Relaxed structures from a DFT study of these cases:
- Sn on Ga's site with added H near the interface of amorphous HfO2 on amorphous InGaZnO4
- Sn on Ga's site near the interface of amorphous HfO2 on amorphous InGaZnO4

They can include metastable forms and reference structures, such as a clean host or a free molecule. Learned potentials proposed many of the starting structures, and made any amorphous part.

A periodic cell (Ga19HHf40In20O160SnZn20, charge +2), relaxed in r2SCAN:
261
Lattice="11 0 0 0 11 0 0 0 26.3517" pbc="T T T"
O 7.856 1.066 0.056
O 6.03 8.455 0.104
In 1.707 9.362 0.222
O 5.161 0.126 0.468
O 4.402 5.714 0.481
Ga 0.885 4.389 0.7
O 3.417 8.308 0.673
In 9.513 2.219 0.844
Zn 5.171 2.05 0.943
O 10.389 5.658 0.893
O 0.19 8.025 1.119
O 7.636 9.816 1.539
O 7.194 5.538 1.62
Zn 6.973 7.604 1.588
In 4.797 9.624 1.824
In 9.702 9.625 1.829
In 1.874 1.105 1.897
O 0.735 10.361 1.851
Zn 7.22 0.651 2.01
O 0.751 2.911 1.99
O 1.833 5.429 1.982
O 3.643 2.223 2.198
Ga 8.992 5.581 2.215
In 3.607 6.67 2.188
O 6.554 2.514 2.304
O 8.775 7.515 2.314
Zn 6.004 4.32 2.513
Ga 0.637 6.829 2.469
O 9.197 3.748 2.618
O 9.185 0.999 2.672
O 5.337 7.804 2.78
Zn 2.897 3.843 2.874
O 3.188 10.525 2.86
O 1.965 7.89 3.146
O 5.845 10.939 3.382
O 4.499 4.932 3.462
Ga 1.593 9.686 3.578
Zn 4.239 1.036 3.714
Zn 8.054 2.526 3.707
O 10.444 6.009 3.654
In 0.05 3.902 3.774
O 10.321 9.39 3.916
O 1.201 0.705 4.102
In 9.104 7.697 4.452
In 10.175 0.479 4.59
O 1.941 4.044 4.576
O 7.671 6.012 4.566
In 5.752 7.193 4.723
Ga 6.824 10.396 4.811
O 3.651 6.833 4.959
O 7.246 8.655 4.975
O 10.162 2.75 5.235
O 6.838 3.059 5.154
O 8.197 0.59 5.284
O 3.73 1.851 5.406
O 2.063 9.506 5.441
In 3.594 4.806 5.534
Ga 7.126 4.72 5.701
In 2.013 0.743 6.081
Ga 2.961 8.043 6.1
Zn 5.409 2.101 6.181
O 5.94 0.081 6.304
O 5.608 5.579 6.322
O 9.877 7.752 6.433
O 10.997 10.869 6.535
O 4.733 8.472 6.725
Zn 0.431 8.953 6.778
Ga 10.59 3.184 6.963
Ga 7.742 0.949 7.076
O 1.756 7.519 7.382
O 8.005 4.886 7.474
O 10.78 4.958 7.538
Ga 4.846 10.155 7.457
O 0.984 2.1 7.606
O 3.165 4.598 7.56
Zn 5.568 7.008 7.698
O 3.129 10.795 7.696
O 6.467 2.136 7.829
O 9.174 2.228 7.778
Sn 9.386 6.464 7.785
H 7.217 5.228 7.963
Zn 1.622 5.715 8.102
O 8.491 10.639 8.142
O 7.511 7.266 8.432
In 10.422 0.502 8.471
O 0.548 9.632 8.94
O 5.747 10.372 9.02
In 7.847 3.245 9.129
Ga 4.227 4.589 9.138
Zn 2.028 2.406 9.155
O 4.573 6.518 9.239
Ga 2.36 10.069 9.236
In 7.543 9.216 9.267
Zn 5.48 1.365 9.469
O 3.947 2.754 9.54
O 10.266 6.897 9.529
O 6.197 4.587 9.611
O 3.584 8.93 9.968
O 2.41 5.453 10.059
O 2.118 0.553 10.246
O 10.082 1.034 10.447
Ga 10.896 8.616 10.361
O 7.125 1.883 10.511
Ga 3.145 7.169 10.531
O 9.158 3.989 10.575
In 6.307 6.493 10.622
O 9.157 9.204 10.726
O 1.293 2.833 10.929
Ga 9.69 5.725 10.88
O 6.401 8.629 10.948
O 1.421 7.909 11.14
Ga 4.888 9.785 11.081
O 4.96 0.617 11.249
In 8.403 0.482 11.455
Zn 0.676 0.613 11.559
In 3.353 1.855 11.556
Ga 1.738 4.469 11.606
O 8.179 6.44 11.605
O 0.08 5.276 11.941
O 4.513 6.69 11.854
Zn 6.735 3.023 12.021
O 3.47 3.909 12.145
In 10.004 3.158 12.399
O 0.219 9.85 12.43
In 8.571 8.396 12.682
O 4.254 9.363 12.775
Ga 4.431 5.207 12.909
O 8.094 2.023 12.982
Ga 1.092 8.265 13.009
O 6.16 4.465 13.057
O 7.813 10.373 13.062
O 10.868 1.468 13.187
O 2.662 0.963 13.299
O 10.396 7.459 13.392
O 2.038 6.621 13.473
Zn 5.523 8.232 13.537
O 1.159 3.849 13.585
Zn 7.776 5.662 13.691
O 7.17 7.477 13.842
O 9.425 4.524 13.932
Zn 10.461 10.658 13.994
Hf 0.244 5.655 14.153
Zn 3.328 10.29 14.159
Hf 1.499 2.09 14.488
Hf 7.463 0.85 14.676
O 4.29 5.494 14.725
O 1.861 8.828 14.71
O 5.687 2.198 15.056
Hf 2.999 7.093 15.292
O 4.704 8.194 15.343
O 9.07 10.807 15.338
Hf 5.643 4.165 15.44
O 0.725 0.268 15.506
O 7.356 5.056 15.591
O 8.467 2.266 15.762
O 2.949 2.624 15.832
O 1.658 5.598 15.843
O 6.115 10.769 15.771
O 0.141 2.746 15.929
O 10.19 5.95 15.902
O 3.363 10.705 16.051
Hf 9.185 4.197 16.193
Hf 4.55 1.215 16.534
Hf 10.049 1.121 16.582
Hf 1.313 9.687 16.739
Hf 5.849 8.985 16.815
O 7.523 7.985 16.933
O 2.395 7.823 17.132
O 10.801 8.213 17.119
O 5.393 4.261 17.358
Hf 1.784 3.332 17.48
Hf 0.582 6.362 17.45
O 10.883 4.293 17.654
O 10.507 10.56 17.819
O 8.301 4.602 17.943
O 5.085 7.363 17.93
O 5.867 1.444 18.039
Hf 9.047 8.717 18.143
Hf 6.751 6.081 18.202
O 9.356 1.952 18.298
O 3.482 2.246 18.253
O 2.265 10.232 18.349
O 5.105 9.893 18.534
O 7.967 10.368 18.539
O 1.044 1.936 18.628
O 2.109 5.119 18.556
Hf 3.546 8.47 19.028
Hf 5.211 3.181 19.168
O 8.115 7.169 19.223
Hf 9.824 3.761 19.314
O 10.588 6.104 19.32
Hf 9.676 0.395 19.639
Hf 6.316 0.229 19.746
Hf 2.565 0.82 19.677
O 5.849 5.258 19.735
O 1.669 7.75 19.69
O 9.986 8.907 19.975
O 6.848 2.486 20.157
O 4.565 1.264 20.366
Hf 1.387 5.746 20.381
O 8.639 4.773 20.549
O 0.519 0.15 20.607
O 2.998 9.906 20.612
O 0.427 4.009 20.713
O 4.267 7.575 20.668
O 9.696 2.178 20.759
O 4.146 3.82 20.79
O 8.109 0.152 20.904
Hf 9.267 6.692 20.927
Hf 0.802 9.106 21.038
O 2.27 1.98 21.365
O 5.981 9.92 21.444
Hf 4.667 5.704 21.602
Hf 7.51 3.543 21.725
O 0.172 7.015 21.754
Hf 0.384 2.214 21.861
O 7.898 7.834 21.854
O 2.546 5.917 21.998
Hf 4.111 2.329 22.318
O 6.512 5.208 22.3
Hf 4.181 9.223 22.254
Hf 7.894 9.784 22.391
O 2.081 8.681 22.605
O 10.063 9.557 22.568
O 4.021 0.223 22.83
O 6.142 2.413 22.861
O 8.967 5.678 22.87
O 5.083 7.399 23.1
O 4.152 4.29 23.217
O 8.682 2.92 23.25
O 0.613 0.818 23.454
O 0.396 3.398 23.502
Hf 7.242 6.745 23.544
Hf 1.54 6.958 23.454
O 8.501 0.131 24.007
O 7.25 8.771 24.117
O 3.239 2.118 24.28
Hf 9.711 4.418 24.312
Hf 10.388 10.436 24.359
O 3.94 9.275 24.511
O 6.105 0.309 24.561
Hf 7.276 2.009 24.57
O 0.095 6.032 24.602
O 2.957 6.347 24.729
Hf 4.107 0.251 24.854
O 5.873 5.857 24.88
O 0.602 8.648 24.881
Hf 1.202 2.085 24.998
Hf 4.025 4.372 25.183
O 8.469 6.368 25.274
Hf 4.575 7.447 25.313
O 8.273 3.595 25.626
O 5.574 3.058 25.683
Hf 7.266 10.042 25.774
O 10.771 0.846 25.918
O 10.765 3.393 25.914
Hf 10.153 7.298 25.854
O 9.292 9.276 25.902
O 2.282 3.701 26.021
O 2.368 0.415 26.117
Zn 6.991 4.947 26.15

A periodic cell (Ga19HHf40In20O160SnZn20, charge +2), relaxed in r2SCAN:
261
Lattice="11 0 0 0 11 0 0 0 26.3517" pbc="T T T"
O 7.865 1.034 0.038
O 6.046 8.417 0.098
In 1.726 9.332 0.216
O 4.401 5.707 0.442
O 5.182 0.092 0.455
Ga 0.897 4.362 0.708
O 3.436 8.281 0.666
In 9.502 2.196 0.838
Zn 5.205 2.026 0.938
O 10.4 5.624 0.88
O 0.207 7.994 1.114
O 7.647 9.785 1.528
O 7.194 5.466 1.649
Zn 6.979 7.532 1.572
In 4.837 9.582 1.813
In 9.718 9.598 1.818
O 0.761 10.326 1.843
In 1.898 1.073 1.885
Zn 7.245 0.608 2.016
O 0.81 2.897 2.009
O 1.85 5.407 1.981
O 3.672 2.192 2.187
Ga 9.008 5.537 2.2
In 3.636 6.627 2.181
O 6.617 2.463 2.268
O 8.783 7.47 2.286
Ga 0.66 6.807 2.47
O 9.235 3.705 2.617
O 9.222 0.948 2.653
Zn 6.078 4.237 2.663
O 5.36 7.761 2.78
O 3.223 10.488 2.832
Zn 2.907 3.801 2.883
O 1.994 7.857 3.144
O 5.871 10.901 3.39
O 4.505 4.9 3.453
O 10.461 5.977 3.643
Ga 1.647 9.651 3.57
Zn 4.262 0.993 3.688
Zn 8.106 2.476 3.727
In 0.082 3.88 3.786
O 10.323 9.347 3.899
O 1.236 0.651 4.083
In 9.114 7.66 4.435
In 10.203 0.431 4.565
O 1.971 4.026 4.6
O 7.69 5.992 4.599
In 5.789 7.146 4.728
Ga 6.86 10.375 4.818
O 6.788 3.112 5.032
O 3.685 6.804 4.978
O 7.271 8.635 4.978
O 10.196 2.697 5.228
O 8.215 0.612 5.274
O 3.751 1.806 5.375
O 2.137 9.471 5.438
In 3.647 4.769 5.542
Ga 7.194 4.689 5.787
In 2.055 0.686 6.056
Zn 5.447 2.087 6.094
Ga 3.03 8.018 6.131
O 5.984 0.054 6.322
O 5.622 5.518 6.314
O 9.912 7.691 6.423
O 0.032 10.785 6.473
O 4.798 8.401 6.786
Zn 0.464 8.883 6.774
Ga 10.609 3.156 6.957
Ga 7.761 0.934 7.09
O 8.215 4.731 7.346
O 1.799 7.494 7.397
O 10.904 4.915 7.504
Ga 4.903 10.102 7.463
O 1.011 2.028 7.59
O 3.216 4.523 7.594
O 6.478 2.178 7.749
Sn 9.361 6.321 7.67
Zn 5.692 6.883 7.711
O 3.197 10.782 7.685
O 9.227 2.178 7.817
Zn 1.692 5.651 7.994
O 8.51 10.59 8.108
In 10.459 0.469 8.367
O 7.576 7.189 8.472
O 0.623 9.669 8.94
In 7.809 3.405 8.981
O 5.78 10.346 9.045
Zn 2.095 2.336 9.124
Ga 4.177 4.581 9.246
Ga 2.423 10.082 9.223
O 4.644 6.437 9.252
In 7.6 9.16 9.265
Zn 5.576 1.356 9.432
O 10.196 6.728 9.507
O 3.986 2.728 9.574
H 0.123 6.998 9.677
O 3.614 8.899 9.959
O 6.149 4.433 10.064
O 2.39 5.48 10.1
O 2.267 0.553 10.289
O 7.278 1.877 10.301
O 10.267 0.495 10.456
Ga 3.048 7.214 10.596
O 9.039 3.966 10.664
In 6.256 6.504 10.683
Ga 10.942 9.449 10.688
O 1.242 2.838 10.839
O 9.133 9.091 10.754
Ga 9.587 5.7 10.966
O 6.422 8.63 10.978
Ga 4.927 9.809 11.036
O 1.291 7.997 11.083
O 5.133 0.641 11.275
In 8.408 0.597 11.408
Zn 0.828 0.974 11.622
In 3.523 1.866 11.572
Ga 1.653 4.433 11.624
Zn 6.775 3.298 11.736
O 8.111 6.436 11.69
O 4.44 6.733 11.901
O 0.026 5.316 11.97
O 3.4 3.909 12.178
O 0.31 9.947 12.484
In 9.814 3.25 12.588
In 8.507 8.406 12.674
O 4.203 9.447 12.722
O 7.915 2.138 12.905
Ga 4.377 5.218 12.93
Ga 1.056 8.254 12.995
O 6.114 4.521 13.13
O 8.009 10.47 13.057
O 2.538 1.027 13.206
O 10.712 1.518 13.178
O 10.357 7.521 13.447
O 1.993 6.627 13.461
Zn 5.416 8.268 13.505
O 1.032 3.849 13.591
Zn 7.65 5.768 13.806
O 7.091 7.595 13.886
Zn 10.263 10.709 13.94
O 9.318 4.652 14.017
Zn 3.234 10.331 14.104
Hf 0.193 5.713 14.192
Hf 1.421 2.096 14.52
Hf 7.379 0.934 14.646
O 1.832 8.842 14.691
O 4.222 5.508 14.751
O 5.609 2.229 15.058
Hf 2.962 7.125 15.294
O 4.652 8.236 15.326
Hf 5.609 4.2 15.435
O 8.941 10.852 15.382
O 0.619 0.287 15.45
O 8.39 2.338 15.719
O 7.286 5.167 15.72
O 6.047 10.801 15.723
O 2.863 2.644 15.825
O 1.605 5.64 15.841
O 0.049 2.768 15.927
O 10.15 5.997 15.955
O 3.263 10.778 15.985
Hf 9.154 4.241 16.244
Hf 4.505 1.235 16.532
Hf 9.961 1.137 16.573
Hf 1.281 9.735 16.714
Hf 5.841 9.001 16.783
O 7.512 8.003 16.92
O 2.371 7.856 17.126
O 10.788 8.249 17.12
O 5.312 4.237 17.346
Hf 1.755 3.356 17.503
Hf 0.571 6.405 17.48
O 10.866 4.317 17.662
O 10.502 10.601 17.799
O 5.073 7.377 17.891
O 5.845 1.448 18.023
O 8.279 4.584 17.99
Hf 9.026 8.728 18.137
O 3.45 2.243 18.243
Hf 6.742 6.088 18.159
O 9.315 1.962 18.297
O 2.252 10.266 18.32
O 5.085 9.907 18.489
O 7.951 10.383 18.522
O 2.099 5.136 18.558
O 1.009 1.991 18.678
Hf 3.531 8.483 19.008
Hf 5.196 3.183 19.16
O 8.109 7.164 19.203
Hf 9.83 3.748 19.329
O 10.574 6.115 19.327
Hf 9.676 0.391 19.639
Hf 6.308 0.238 19.734
Hf 2.548 0.826 19.68
O 5.838 5.26 19.699
O 1.647 7.756 19.667
O 9.973 8.958 19.955
O 6.833 2.474 20.151
O 4.548 1.261 20.355
Hf 1.38 5.756 20.392
O 0.521 0.153 20.603
O 8.64 4.753 20.561
O 4.256 7.576 20.64
O 2.992 9.905 20.59
O 0.42 4.023 20.733
O 9.696 2.169 20.762
O 4.14 3.818 20.782
O 8.103 0.15 20.895
Hf 9.252 6.668 20.928
Hf 0.786 9.11 21.036
O 2.265 1.983 21.374
O 5.976 9.913 21.423
Hf 4.669 5.706 21.584
Hf 7.502 3.523 21.724
O 0.161 7.018 21.747
O 7.894 7.823 21.842
Hf 0.381 2.216 21.871
O 2.548 5.928 21.993
Hf 4.176 9.212 22.24
Hf 4.109 2.324 22.314
O 6.513 5.199 22.278
Hf 7.891 9.772 22.378
O 2.078 8.682 22.59
O 10.069 9.546 22.555
O 4.018 0.21 22.821
O 6.141 2.397 22.858
O 8.968 5.67 22.873
O 5.083 7.384 23.079
O 4.152 4.283 23.203
O 8.68 2.915 23.252
O 0.614 0.806 23.45
O 0.393 3.386 23.514
Hf 7.247 6.725 23.546
Hf 1.534 6.963 23.457
O 8.508 0.115 23.991
O 7.256 8.754 24.105
O 3.251 2.109 24.279
Hf 9.704 4.41 24.33
Hf 10.391 10.419 24.355
O 6.112 0.289 24.546
O 3.945 9.257 24.5
Hf 7.284 1.988 24.566
O 0.094 6.018 24.595
O 2.954 6.336 24.71
Hf 4.115 0.232 24.845
O 5.885 5.836 24.867
O 0.61 8.627 24.874
Hf 1.204 2.064 25
Hf 4.019 4.352 25.169
O 8.475 6.338 25.278
Hf 4.579 7.422 25.304
O 8.272 3.572 25.635
O 5.582 3.051 25.68
Hf 7.269 10.018 25.769
O 10.777 0.819 25.914
O 10.769 3.363 25.927
Hf 10.154 7.274 25.858
O 9.3 9.254 25.891
O 2.281 3.685 26.01
O 2.377 0.395 26.105
Zn 6.935 4.882 26.18

A periodic cell (Ga19HHf40In20O160SnZn20, charge +2), relaxed in r2SCAN:
261
Lattice="11 0 0 0 11 0 0 0 26.3517" pbc="T T T"
O 7.864 1.046 0.051
O 6.036 8.43 0.096
In 1.719 9.342 0.21
O 4.389 5.715 0.447
O 5.171 0.11 0.468
Ga 0.894 4.361 0.706
O 3.425 8.288 0.67
In 9.517 2.188 0.845
O 10.407 5.629 0.886
Zn 5.197 2.039 0.955
O 0.204 8 1.114
O 7.637 9.789 1.532
O 7.183 5.459 1.636
Zn 6.966 7.523 1.553
In 4.827 9.588 1.812
In 9.706 9.595 1.814
O 0.749 10.329 1.849
In 1.892 1.076 1.886
Zn 7.238 0.613 2.024
O 0.783 2.884 1.996
O 1.842 5.391 2.002
O 3.658 2.198 2.205
Ga 8.995 5.532 2.186
In 3.622 6.632 2.178
O 6.587 2.457 2.32
O 8.771 7.464 2.271
Ga 0.648 6.803 2.462
O 9.223 3.703 2.612
O 9.216 0.943 2.658
Zn 6.082 4.25 2.685
O 5.353 7.762 2.77
O 3.206 10.49 2.84
Zn 2.917 3.806 2.916
O 1.982 7.852 3.147
O 5.854 10.885 3.393
O 4.506 4.908 3.48
O 10.451 5.978 3.641
Ga 1.626 9.651 3.555
Zn 4.254 0.989 3.701
Zn 8.096 2.482 3.743
In 0.084 3.888 3.76
O 10.306 9.328 3.903
O 1.204 0.659 4.095
In 9.097 7.639 4.424
In 10.177 0.404 4.568
O 1.957 4.036 4.625
O 7.671 5.986 4.558
In 5.784 7.142 4.71
Ga 6.837 10.368 4.828
O 3.683 6.82 4.977
O 7.264 8.629 5.002
O 6.814 3.144 5.082
O 10.182 2.73 5.21
O 8.188 0.62 5.257
O 3.737 1.791 5.39
O 2.077 9.476 5.427
In 3.633 4.798 5.568
Ga 7.221 4.732 5.815
In 2.024 0.675 6.064
Zn 5.431 2.125 6.095
Ga 3.002 8.042 6.103
O 5.96 0.076 6.32
O 5.64 5.561 6.33
O 9.911 7.626 6.42
O 10.968 10.793 6.508
O 4.745 8.458 6.775
Zn 0.429 8.89 6.757
Ga 10.605 3.026 6.939
Ga 7.731 0.956 7.073
O 8.286 4.827 7.361
O 1.778 7.5 7.364
Ga 4.855 10.154 7.466
O 1.009 1.976 7.598
O 3.24 4.594 7.616
Zn 5.544 6.932 7.71
O 3.128 10.761 7.697
O 6.462 2.207 7.752
O 9.177 2.16 7.774
Sn 9.162 6.543 7.822
O 10.954 4.701 7.866
O 8.459 10.58 8.082
Zn 1.775 5.769 8.167
In 10.392 0.418 8.451
O 7.405 7.309 8.516
H 10.737 4.417 8.779
O 0.57 9.599 8.915
In 7.793 3.42 8.978
O 5.714 10.424 9.049
Zn 2.046 2.32 9.149
Ga 2.371 10.048 9.244
Ga 4.21 4.565 9.276
O 4.611 6.477 9.3
In 7.501 9.276 9.322
Zn 5.508 1.406 9.455
O 10.255 6.872 9.467
O 3.948 2.713 9.551
O 6.133 4.479 10.02
O 3.603 8.922 9.993
O 2.431 5.467 10.123
O 2.16 0.518 10.28
O 7.19 1.956 10.35
Ga 10.894 8.596 10.325
O 10.106 0.976 10.417
O 9.259 4.047 10.384
Ga 3.148 7.191 10.611
In 6.294 6.536 10.684
O 9.169 9.154 10.697
O 1.323 2.827 10.905
Ga 9.678 5.772 10.883
O 6.39 8.678 11.002
O 1.399 7.921 11.148
Ga 4.881 9.846 11.104
O 5.044 0.675 11.299
In 8.367 0.621 11.412
Zn 0.677 0.65 11.565
In 3.384 1.854 11.576
O 8.176 6.453 11.629
Ga 1.728 4.44 11.659
Zn 6.675 3.233 11.79
O 0.052 5.266 11.941
O 4.502 6.743 11.929
O 3.505 3.926 12.127
In 9.906 3.228 12.389
O 0.206 9.892 12.453
In 8.573 8.468 12.67
O 4.216 9.418 12.78
O 7.988 2.17 12.888
Ga 4.426 5.226 12.945
Ga 1.065 8.312 13.024
O 7.841 10.472 13.006
O 6.16 4.525 13.12
O 10.801 1.543 13.158
O 2.603 0.99 13.29
O 10.379 7.482 13.384
O 2.018 6.664 13.476
Zn 5.491 8.273 13.53
O 1.186 3.898 13.581
Zn 7.76 5.744 13.738
O 7.167 7.567 13.833
O 9.404 4.58 13.943
Zn 10.391 10.72 13.965
Hf 0.232 5.694 14.161
Zn 3.289 10.328 14.169
Hf 1.447 2.119 14.485
Hf 7.401 0.931 14.618
O 1.841 8.86 14.722
O 4.259 5.506 14.761
O 5.638 2.235 15.045
Hf 2.985 7.125 15.299
O 4.69 8.226 15.337
O 8.997 10.864 15.303
Hf 5.663 4.204 15.427
O 0.672 0.301 15.486
O 7.351 5.149 15.644
O 8.407 2.323 15.723
O 6.093 10.81 15.733
O 2.888 2.626 15.836
O 1.639 5.633 15.843
O 0.071 2.778 15.906
O 10.179 5.986 15.91
O 3.332 10.74 16.055
Hf 9.182 4.23 16.203
Hf 4.526 1.249 16.532
Hf 9.984 1.143 16.553
Hf 1.289 9.727 16.734
Hf 5.846 9.023 16.802
O 7.513 8.011 16.922
O 2.381 7.854 17.134
O 10.791 8.24 17.118
O 5.386 4.266 17.346
Hf 1.772 3.353 17.49
Hf 0.579 6.395 17.459
O 10.881 4.318 17.649
O 10.488 10.594 17.789
O 5.081 7.39 17.911
O 5.856 1.46 18.031
O 8.301 4.606 17.955
Hf 9.033 8.732 18.137
Hf 6.746 6.098 18.17
O 9.334 1.968 18.281
O 3.472 2.268 18.253
O 2.243 10.257 18.35
O 5.093 9.915 18.521
O 7.951 10.385 18.522
O 2.108 5.139 18.556
O 1.029 1.975 18.653
Hf 3.538 8.489 19.02
Hf 5.213 3.199 19.16
O 8.114 7.176 19.209
Hf 9.825 3.763 19.307
O 10.581 6.12 19.317
Hf 9.676 0.403 19.628
Hf 6.311 0.244 19.74
Hf 2.558 0.836 19.68
O 5.842 5.277 19.711
O 1.659 7.763 19.683
O 9.982 8.957 19.957
O 6.843 2.491 20.158
O 4.559 1.27 20.364
Hf 1.382 5.759 20.381
O 8.635 4.768 20.543
O 0.518 0.166 20.604
O 2.996 9.918 20.607
O 9.695 2.183 20.746
O 0.419 4.026 20.72
O 4.263 7.588 20.657
O 4.152 3.826 20.785
O 8.11 0.154 20.895
Hf 9.258 6.678 20.922
Hf 0.793 9.12 21.034
O 2.268 1.992 21.374
O 5.981 9.923 21.437
Hf 4.67 5.714 21.589
Hf 7.515 3.541 21.728
O 0.161 7.022 21.747
O 7.9 7.826 21.85
Hf 0.379 2.224 21.861
O 2.548 5.928 21.989
Hf 4.178 9.223 22.248
Hf 4.116 2.332 22.314
O 6.512 5.208 22.286
Hf 7.894 9.776 22.378
O 2.078 8.686 22.596
O 10.069 9.553 22.558
O 4.023 0.223 22.83
O 6.15 2.412 22.868
O 8.962 5.659 22.867
O 5.084 7.395 23.092
O 8.699 2.907 23.243
O 4.152 4.289 23.206
O 0.613 0.813 23.448
Hf 1.532 6.963 23.447
O 0.401 3.394 23.509
Hf 7.247 6.731 23.553
O 8.507 0.127 23.996
O 7.262 8.763 24.11
O 3.255 2.12 24.287
Hf 9.706 4.413 24.323
Hf 10.393 10.425 24.352
O 3.939 9.269 24.509
O 6.112 0.298 24.559
Hf 7.303 1.985 24.558
O 0.093 6.024 24.594
O 2.949 6.339 24.71
Hf 4.115 0.243 24.853
O 5.882 5.846 24.875
O 0.605 8.636 24.873
Hf 1.203 2.072 24.993
Hf 4.012 4.357 25.169
O 8.477 6.348 25.274
Hf 4.572 7.428 25.302
O 8.27 3.577 25.619
O 5.581 3.071 25.704
Hf 7.269 10.025 25.773
O 10.781 0.823 25.915
O 10.765 3.367 25.921
Hf 10.153 7.281 25.853
O 9.299 9.264 25.896
O 2.278 3.688 26.014
O 2.374 0.402 26.112
Zn 6.905 4.849 26.176
